Relaxed surfaces of ZnCdO2 (Pna21)

Miller indices refer to the conventional cell with roughly a = 5.8 Å, b = 6.8 Å, c = 5.4 Å. A slab's termination, or an adsorbate's site, needn't be the most stable one. Unless it was free, the lattice is the bulk crystal's, which may come from another functional.

A (100) slab (8 Cd, 16 O and 8 Zn atoms), relaxed in r2SCAN+rVV10:
32
Lattice="5.4269 0 0 0 6.8761 0 0 0 24.3662" pbc="T T F"
O 4.932 4.406 7.188
O 4.672 0.74 7.434
Cd 2.855 4.352 7.453
Zn 2.868 0.85 7.784
Zn 5.398 6.001 8.14
Cd 5.406 2.586 8.194
O 1.935 6.134 8.2
O 2.176 2.515 8.388
O 4.872 5.875 10.101
Zn 2.698 2.584 10.324
O 4.645 2.701 10.315
Cd 2.678 5.989 10.309
O 1.916 4.156 11.145
Zn 5.381 4.298 11.144
Cd 5.371 0.84 11.153
O 2.154 0.979 11.309
O 4.867 4.417 13.057
O 4.629 0.718 13.221
Zn 2.667 0.86 13.223
Cd 2.658 4.278 13.214
Zn 5.411 6.022 14.042
Cd 5.391 2.551 14.057
O 1.932 6.139 14.051
O 2.159 2.437 14.265
O 4.889 5.954 15.978
Zn 2.685 2.563 16.226
O 4.648 2.696 16.166
Cd 2.692 6.024 16.172
Zn 0.155 4.289 16.582
Cd 0.142 0.914 16.913
O 1.958 4.178 16.933
O 2.218 0.968 17.178

A (120) slab (16 Cd, 32 O and 16 Zn atoms), relaxed in r2SCAN+rVV10:
64
Lattice="5.4269 0 0 0 13.6102 0 0 0 24.6098" pbc="T T F"
O 1.96 13.54 7.162
O 2.206 3.533 7.302
O 1.956 10.005 7.381
O 2.211 6.808 7.542
Cd 0.149 3.389 7.645
Cd 0.132 6.842 7.649
Zn 0.214 13.523 7.738
Zn 0.17 10.18 7.766
Cd 2.696 1.646 8.19
Cd 2.697 11.829 8.205
Zn 2.693 5.108 8.274
Zn 2.69 8.503 8.295
O 4.882 11.865 8.302
O 4.872 1.509 8.437
O 4.649 8.65 8.365
O 4.648 5.105 8.524
O 1.912 4.98 10.126
O 1.929 1.477 10.305
O 2.15 8.601 10.252
Zn 5.41 1.623 10.365
Zn 5.396 5.007 10.367
O 2.179 11.897 10.427
Cd 5.385 8.474 10.469
Cd 5.409 11.904 10.482
O 4.868 3.313 11.188
Cd 2.649 6.702 11.211
O 4.634 0.129 11.33
Cd 2.653 3.287 11.269
Zn 2.661 10.196 11.26
Zn 2.673 13.59 11.295
O 4.855 6.578 11.403
O 4.609 10.189 11.537
O 1.896 10.083 13.073
O 2.142 0.084 13.207
Cd 5.366 3.376 13.341
O 1.92 6.534 13.28
Zn 5.387 6.683 13.315
Zn 5.375 10.076 13.35
O 2.155 3.349 13.421
Cd 5.362 13.57 13.399
Cd 2.695 8.369 14.127
Cd 2.671 11.799 14.141
Zn 2.683 1.656 14.243
Zn 2.697 5.04 14.245
O 4.893 8.375 14.183
O 4.643 5.185 14.304
O 4.864 11.672 14.358
O 4.625 1.683 14.484
O 1.935 1.557 16.085
O 2.159 5.153 16.172
O 1.936 11.623 16.245
Zn 5.406 1.554 16.336
O 2.169 8.407 16.308
Zn 5.403 11.769 16.315
Cd 5.409 5.016 16.419
Cd 5.41 8.444 16.405
Zn 2.884 10.092 16.844
Zn 2.927 6.749 16.872
Cd 2.863 3.273 16.965
Cd 2.845 13.43 16.96
O 4.925 13.465 17.067
O 4.669 10.268 17.229
O 4.919 3.129 17.308
O 4.674 6.733 17.448

A (010) slab (8 Cd, 16 O and 8 Zn atoms), relaxed in r2SCAN+rVV10:
32
Lattice="5.4269 0 0 0 5.8727 0 0 0 26.6512" pbc="T T F"
O 4.897 5.342 7.184
O 1.935 3.248 7.399
Cd 2.812 5.169 7.437
Zn 0.13 3.643 7.604
O 4.641 2.606 8.932
Cd 5.413 0.576 8.975
Zn 2.681 2.45 8.994
O 2.191 0.553 9.125
O 2.174 3.497 10.617
Zn 2.7 5.399 10.732
Cd 5.391 3.473 10.813
O 4.659 5.526 10.838
O 1.941 0.333 12.342
Cd 2.673 2.39 12.446
Zn 5.407 0.438 12.458
O 4.884 2.331 12.607
O 4.884 5.267 14.044
Zn 5.407 3.374 14.193
Cd 2.673 5.326 14.205
O 1.941 3.269 14.309
Cd 5.391 0.537 15.838
O 4.659 2.59 15.813
Zn 2.7 2.463 15.919
O 2.174 0.561 16.034
O 2.191 3.49 17.526
Cd 5.413 3.512 17.677
Zn 2.681 5.387 17.657
O 4.641 5.543 17.719
Zn 0.13 0.706 19.047
Cd 2.812 2.232 19.214
O 1.935 0.311 19.253
O 4.897 2.406 19.467

A (320) slab (28 Cd, 56 O and 28 Zn atoms), relaxed in r2SCAN+rVV10:
112
Lattice="5.4269 0 0 0 23.7379 0 0 0 24.9348" pbc="T T F"
O 1.927 23.156 7.136
O 1.931 5.355 7.297
O 4.889 21.122 7.253
O 4.648 3.583 7.374
O 4.897 15.122 7.377
O 2.204 17.437 7.374
Cd 2.787 21.252 7.406
O 4.64 9.382 7.496
Cd 0.08 11.306 7.539
O 2.177 11.46 7.502
Cd 2.804 15.392 7.52
Zn 0.105 5.208 7.597
Cd 0.121 17.128 7.565
Zn 0.142 22.837 7.574
Zn 2.822 3.768 7.655
Zn 2.829 9.72 7.731
Cd 2.672 0.462 8.86
O 4.891 6.488 8.905
O 1.92 8.535 8.925
O 4.874 0.252 8.958
Cd 5.393 2.375 8.998
O 2.173 2.589 9.049
Cd 2.684 6.508 8.96
Zn 5.389 8.389 8.965
Zn 2.696 12.394 9.128
O 1.934 14.184 9.077
Zn 5.399 14.295 9.057
Zn 2.695 18.241 9.072
Cd 5.412 20.157 9.124
O 4.657 12.491 9.151
O 2.193 20.137 9.198
O 4.648 18.13 9.261
O 1.931 17.276 10.614
O 1.949 23.029 10.609
Zn 2.703 3.474 10.749
O 4.885 9.193 10.74
O 4.889 15.279 10.711
Zn 5.416 23.154 10.677
O 4.666 3.372 10.844
O 2.193 5.377 10.843
Cd 5.402 5.429 10.771
Cd 2.678 9.37 10.818
O 2.179 11.511 10.839
Cd 2.676 15.236 10.847
Zn 5.404 17.172 10.8
Zn 2.699 21.229 10.767
O 4.661 21.359 10.809
Cd 5.393 11.334 10.853
O 4.889 0.494 12.23
O 1.939 2.472 12.235
Cd 2.674 0.417 12.332
Zn 5.404 2.388 12.363
O 1.923 8.16 12.447
Zn 5.391 8.338 12.445
Cd 2.673 18.235 12.425
Zn 2.677 6.355 12.49
O 4.637 6.533 12.488
O 4.882 18.059 12.474
Cd 5.386 20.196 12.51
O 2.169 20.372 12.461
Zn 2.691 12.305 12.572
Cd 5.387 14.276 12.603
O 4.653 12.221 12.7
O 2.175 14.199 12.705
O 4.892 3.182 14.095
Cd 2.679 3.359 14.081
Cd 5.392 5.323 14.117
O 4.906 9.316 14.092
O 1.953 11.321 14.091
O 1.947 17.071 14.125
Zn 2.69 21.259 14.134
Cd 5.39 23.195 14.088
O 2.172 5.5 14.194
Cd 2.688 9.264 14.164
Zn 5.417 11.219 14.186
Zn 5.412 17.202 14.168
O 2.175 23.152 14.224
Zn 2.702 15.277 14.258
O 4.663 15.402 14.325
O 4.645 21.154 14.321
O 4.907 18.294 15.737
O 1.934 20.301 15.674
O 1.943 2.202 15.784
Zn 5.409 2.298 15.806
Cd 2.698 18.273 15.811
Zn 2.686 0.398 15.877
O 4.648 0.508 15.858
O 4.886 12.104 15.886
Cd 2.68 12.318 15.937
Zn 5.408 20.19 15.863
O 4.633 6.158 16.01
Zn 2.675 6.304 15.97
O 2.178 8.205 16.03
Cd 5.397 8.185 15.974
O 2.16 14.441 15.976
Cd 5.385 14.231 16.074
Zn 0.116 4.973 17.204
Zn 2.819 9.485 17.338
Zn 0.109 10.925 17.28
O 4.89 3.233 17.433
Cd 2.794 3.387 17.396
O 1.926 5.311 17.439
Zn 2.856 15.594 17.36
Cd 2.835 21.302 17.37
Cd 0.091 23.039 17.415
Cd 0.074 17.178 17.529
O 4.645 9.338 17.638
O 1.935 11.11 17.56
O 4.917 20.994 17.561
O 2.183 23.309 17.558
O 2.176 17.309 17.682
O 4.64 15.275 17.799

A (210) slab (16 Cd, 32 O and 16 Zn atoms), relaxed in r2SCAN+rVV10 with the first 25 atoms held:
64
Lattice="5.4269 0 0 0 14.9537 0 0 0 24.6588" pbc="T T F"
Zn 2.712 11.561 10.557
O 4.671 11.477 10.693
Cd 5.41 13.528 10.778
O 2.195 13.43 10.888
O 4.909 2.329 11.155
Cd 2.697 2.476 11.159
Cd 5.41 4.443 11.465
O 2.195 4.591 11.469
O 4.909 8.443 11.737
Cd 2.697 8.344 11.846
O 1.958 10.396 11.931
Zn 5.426 10.312 12.068
Zn 2.712 14.274 12.591
O 4.671 14.431 12.625
O 1.958 1.119 12.7
Zn 5.426 1.275 12.734
Zn 2.712 5.237 13.257
O 4.671 5.153 13.394
Cd 5.41 7.205 13.479
O 2.195 7.106 13.588
O 4.909 10.959 13.856
Cd 2.697 11.106 13.86
Cd 5.41 13.073 14.166
O 2.195 13.221 14.17
O 4.909 2.12 14.437
O 4.658 12.074 7.228
O 1.936 13.826 7.342
Zn 2.833 12.214 7.519
Zn 0.109 13.666 7.618
O 4.65 2.881 7.939
Zn 2.829 3.161 8.169
Cd 0.082 4.795 8.186
O 2.183 4.921 8.151
O 4.904 8.609 8.444
Cd 2.808 8.789 8.594
Cd 5.392 10.678 8.71
O 2.181 10.865 8.748
Cd 2.679 14.765 9.14
O 4.886 14.795 9.054
O 1.92 1.843 9.211
Zn 5.388 1.726 9.29
Zn 2.706 5.664 9.875
O 4.662 5.797 9.917
O 1.933 7.45 10.006
Zn 5.403 7.611 10.007
Cd 2.703 2.009 14.559
O 1.959 4.068 14.641
Zn 0.001 3.987 14.792
Zn 2.702 7.926 15.336
O 4.664 8.072 15.347
O 1.957 9.731 15.407
Zn 5.423 9.865 15.448
Zn 2.67 13.926 16.044
Cd 0.085 0.828 16.067
O 4.645 13.814 16.129
O 2.187 0.818 16.258
Cd 2.842 4.902 16.427
O 4.931 4.588 16.575
Cd 0.102 6.633 16.701
O 2.198 6.869 16.882
O 4.899 10.688 17.133
Cd 2.798 10.804 17.098
Zn 0.121 12.443 17.12
O 1.943 12.707 17.356

A (110) slab (12 Cd, 24 O and 12 Zn atoms), relaxed in r2SCAN+rVV10 with the first 16 atoms held:
48
Lattice="5.4269 0 0 0 9.0427 0 0 0 27.0157" pbc="T T F"
Cd 5.41 1.477 11.696
O 2.195 1.619 11.656
O 4.909 8.409 12.032
Cd 2.697 8.551 11.991
Cd 5.41 4.714 12.793
O 2.195 4.652 12.927
Zn 2.712 2.77 13.169
O 4.671 2.73 13.324
O 1.958 7.716 13.868
Zn 5.426 7.875 13.853
Zn 2.712 5.966 14.3
O 4.671 6.126 14.285
O 1.958 2.069 14.829
Zn 5.426 2.029 14.984
O 4.909 0.147 15.226
Cd 2.697 0.085 15.36
O 2.239 6.758 7.2
Cd 0.156 6.511 7.447
O 4.94 4.5 7.558
Cd 2.846 4.781 7.682
O 2.225 0.822 8.444
Cd 0.128 0.847 8.517
Zn 2.719 8.009 8.605
O 4.691 7.939 8.805
O 1.965 3.874 9.43
Zn 0.01 4.037 9.374
Zn 2.712 2.1 9.798
O 4.667 2.297 9.817
O 1.969 7.309 10.341
Zn 0.011 7.256 10.526
O 4.913 5.373 10.753
Cd 2.694 5.331 10.903
Cd 5.415 5.255 16.121
O 2.2 5.458 16.141
Cd 2.706 3.347 16.435
O 4.917 3.158 16.531
Cd 5.406 8.543 17.314
O 2.18 8.48 17.382
Zn 2.714 6.616 17.697
O 4.67 6.533 17.751
Zn 2.864 0.872 18.439
O 1.969 2.545 18.389
Zn 5.422 2.594 18.429
O 4.681 0.874 18.773
Zn 0.151 5.615 19.157
O 1.962 5.982 19.351
O 4.928 3.957 19.724
Cd 2.84 4.097 19.657

A (210) slab (16 Cd, 32 O and 16 Zn atoms), relaxed in r2SCAN+rVV10 with the first 24 atoms held:
64
Lattice="5.4269 0 0 0 14.9537 0 0 0 24.914" pbc="T T F"
O 4.909 14.767 10.472
Cd 2.697 14.668 10.581
O 1.958 1.766 10.667
Zn 5.426 1.682 10.803
Zn 2.712 5.644 11.326
O 4.671 5.801 11.36
O 1.958 7.442 11.436
Zn 5.426 7.599 11.469
Zn 2.712 11.561 11.992
O 4.671 11.477 12.129
Cd 5.41 13.528 12.214
O 2.195 13.43 12.323
O 4.909 2.329 12.591
Cd 2.697 2.476 12.595
Cd 5.41 4.443 12.901
O 2.195 4.591 12.905
O 4.909 8.443 13.173
Cd 2.697 8.344 13.282
O 1.958 10.396 13.367
Zn 5.426 10.312 13.503
Zn 2.712 14.274 14.026
O 1.958 1.119 14.136
O 4.671 14.431 14.06
Zn 5.426 1.275 14.17
O 4.898 0.078 7.198
Cd 2.81 0.318 7.355
O 2.211 2.356 7.479
Cd 0.126 2.034 7.626
O 4.9 6.042 7.782
Cd 2.797 6.122 7.957
O 1.943 8.049 7.962
Zn 0.15 7.699 8.339
O 4.67 12.113 8.667
O 1.934 13.793 8.678
Zn 5.386 13.883 8.677
Zn 2.841 12.15 8.933
Zn 2.707 2.939 9.267
O 4.66 2.838 9.425
Cd 5.426 4.863 9.523
O 2.204 4.803 9.609
Cd 2.686 8.795 9.838
O 4.892 8.645 9.876
Cd 5.394 10.769 10.152
O 2.174 10.902 10.21
Zn 2.667 5.227 14.749
O 4.621 5.119 14.823
Cd 5.39 7.147 14.938
O 2.167 7.112 15.018
O 4.882 10.92 15.3
Cd 2.679 11.106 15.343
Cd 5.386 13.021 15.614
O 2.159 13.209 15.591
O 4.89 2.071 15.931
Zn 0.118 3.857 15.883
Cd 2.677 2.11 16.038
O 1.935 4.105 16.101
Zn 2.819 8.194 16.49
Zn 0.108 9.642 16.602
O 4.644 8.021 16.768
O 1.936 9.789 16.877
Zn 2.863 14.118 17.139
Cd 0.096 0.665 17.514
O 4.642 13.719 17.514
O 2.181 0.808 17.697

A (110) slab (12 Cd, 24 O and 12 Zn atoms), relaxed in r2SCAN+rVV10 with the first 19 atoms held:
48
Lattice="5.4269 0 0 0 9.0427 0 0 0 27.2483" pbc="T T F"
O 4.671 7.959 11.127
O 1.958 3.901 11.67
Zn 5.426 4.061 11.656
Zn 2.712 2.152 12.103
O 4.671 2.312 12.088
O 1.958 7.297 12.632
Zn 5.426 7.258 12.787
O 4.909 5.376 13.029
Cd 2.697 5.314 13.163
O 2.195 1.619 13.924
Cd 5.41 1.477 13.964
O 4.909 8.409 14.3
Cd 2.697 8.551 14.26
Cd 5.41 4.714 15.061
O 2.195 4.652 15.195
Zn 2.712 2.77 15.437
O 4.671 2.73 15.593
O 1.958 7.716 16.136
Zn 5.426 7.875 16.121
O 1.957 0.127 7.178
Zn 0.141 0.025 7.505
O 4.66 7.455 7.641
Zn 2.835 7.693 7.877
O 1.956 3.586 8.15
O 4.898 1.537 8.547
Cd 2.698 1.629 8.543
Zn 0.183 3.306 8.598
Cd 5.412 6.656 9.492
O 2.179 6.875 9.499
O 4.878 4.564 9.837
Cd 2.686 4.759 9.772
Cd 0.006 0.883 10.628
O 2.216 0.884 10.665
Zn 2.711 8.054 10.996
Zn 2.731 5.976 16.552
O 4.689 6.115 16.591
O 1.952 2.128 17.116
Zn 5.422 2.075 17.285
O 4.926 0.179 17.475
Cd 2.724 0.149 17.574
O 2.186 5.466 18.422
Cd 2.85 3.415 18.574
Cd 5.409 5.261 18.559
O 4.931 3.166 18.788
Cd 0.094 8.464 19.446
Zn 2.883 6.864 19.565
O 2.195 8.604 19.59
O 4.668 6.638 20.042

A (100) slab (12 Cd, 24 O and 12 Zn atoms), relaxed in r2SCAN+rVV10 with the first 20 atoms held:
48
Lattice="5.4269 0 0 0 6.8761 0 0 0 30.2389" pbc="T T F"
Cd 5.41 0.845 11.242
O 2.195 0.978 11.303
Cd 2.697 4.283 13.124
O 4.909 4.417 13.063
Zn 2.712 0.871 13.202
O 4.671 0.74 13.294
O 1.958 6.136 14.009
Zn 5.426 6.005 14.101
O 2.195 2.46 14.24
Cd 5.41 2.593 14.178
O 4.909 5.898 15.999
Zn 2.712 2.567 16.138
Cd 2.697 6.031 16.061
O 4.671 2.698 16.23
O 1.958 4.178 16.945
Zn 5.426 4.309 17.037
Cd 5.41 0.845 17.115
O 2.195 0.978 17.176
O 4.909 4.417 18.935
Cd 2.697 4.283 18.997
O 4.963 4.393 7.225
O 4.713 0.732 7.411
Cd 2.881 4.333 7.441
Zn 2.905 0.833 7.739
Cd 0.013 2.565 8.218
Zn 0.002 6.001 8.153
O 1.967 6.125 8.169
O 2.214 2.49 8.366
O 4.916 5.902 10.123
Zn 2.74 2.572 10.299
O 4.686 2.687 10.335
Cd 2.717 6.005 10.271
O 1.945 4.159 11.081
Zn 5.408 4.302 11.144
Zn 2.695 0.864 19.095
O 4.659 0.721 19.157
Zn 0.026 6.01 19.94
O 1.972 6.125 19.904
Cd 0.003 2.567 19.968
O 2.203 2.464 20.115
O 4.927 5.928 21.873
Cd 2.726 6.003 22.021
Zn 2.715 2.563 22.085
O 4.681 2.686 22.07
Zn 0.192 4.271 22.5
Cd 0.168 0.895 22.798
O 1.999 4.17 22.827
O 2.25 0.955 23.014

A (120) slab (24 Cd, 48 O and 24 Zn atoms), relaxed in r2SCAN+rVV10 with the first 32 atoms held:
96
Lattice="5.4269 0 0 0 13.6102 0 0 0 30.5439" pbc="T T F"
O 1.958 10.071 13.124
O 2.195 0.062 13.241
Cd 5.41 3.359 13.3
O 1.958 6.547 13.33
Zn 5.426 6.693 13.264
Zn 5.426 10.084 13.284
Cd 5.41 13.552 13.326
O 2.195 3.345 13.447
O 4.909 8.386 14.13
O 4.671 5.183 14.247
Zn 2.712 1.646 14.293
Zn 2.712 5.037 14.313
Cd 2.697 8.371 14.277
O 4.909 11.668 14.336
Cd 2.697 11.789 14.251
O 4.671 1.66 14.453
O 1.958 1.529 16.091
O 2.195 5.13 16.208
Zn 5.426 11.761 16.231
Zn 5.426 1.542 16.251
Cd 5.41 5.01 16.293
Cd 5.41 8.427 16.267
O 1.958 11.616 16.297
O 2.195 8.413 16.414
O 4.909 13.454 17.097
Cd 2.697 3.247 17.218
O 4.671 10.251 17.214
Cd 2.697 13.439 17.244
O 4.909 3.126 17.303
Zn 2.712 6.714 17.26
Zn 2.712 10.105 17.28
O 4.671 6.728 17.42
O 2.001 13.542 7.172
O 2.246 3.534 7.326
O 1.979 9.998 7.381
O 2.237 6.803 7.547
Cd 0.179 3.396 7.619
Cd 0.155 6.845 7.616
Zn 0.185 10.181 7.725
Zn 0.238 13.529 7.701
Cd 2.723 1.644 8.218
Cd 2.714 11.82 8.215
Zn 2.724 5.113 8.3
Zn 2.709 8.498 8.306
O 4.67 8.651 8.33
O 4.902 11.87 8.251
O 4.908 1.514 8.413
O 4.685 5.11 8.509
O 1.957 4.996 10.153
O 1.961 1.474 10.332
Zn 0.015 1.629 10.338
Zn 0.009 5.013 10.346
O 2.191 8.605 10.266
Cd 5.42 8.479 10.424
Cd 0.011 11.909 10.425
O 2.209 11.886 10.44
O 4.898 3.317 11.163
O 4.658 0.127 11.288
Cd 2.683 3.291 11.294
Cd 2.677 6.719 11.265
Zn 2.692 10.193 11.304
Zn 2.695 13.576 11.323
O 4.892 6.589 11.371
O 4.653 10.199 11.496
O 1.94 6.6 19.048
Zn 5.409 3.223 19.221
Zn 5.405 6.606 19.24
O 2.179 10.209 19.173
O 1.944 3.062 19.256
Cd 5.39 10.08 19.279
Cd 5.396 13.508 19.25
O 2.185 13.481 19.381
Cd 2.724 4.89 20.119
O 4.922 4.913 20.104
Cd 2.707 8.32 20.12
Zn 2.729 1.56 20.206
O 4.675 1.715 20.212
Zn 2.722 11.786 20.198
O 4.904 8.193 20.278
O 4.67 11.803 20.391
O 1.972 11.689 22.035
O 2.194 1.674 22.131
O 1.956 8.148 22.214
Zn 5.422 8.3 22.238
Zn 0.01 11.686 22.244
Cd 0.01 1.544 22.326
O 2.188 4.929 22.292
Cd 0 4.979 22.329
Zn 2.952 3.27 22.843
Zn 2.898 6.617 22.819
Cd 2.869 9.953 22.928
Cd 2.893 13.403 22.925
O 4.951 9.995 22.997
O 4.692 6.801 23.162
O 4.959 13.265 23.218
O 4.714 3.257 23.372
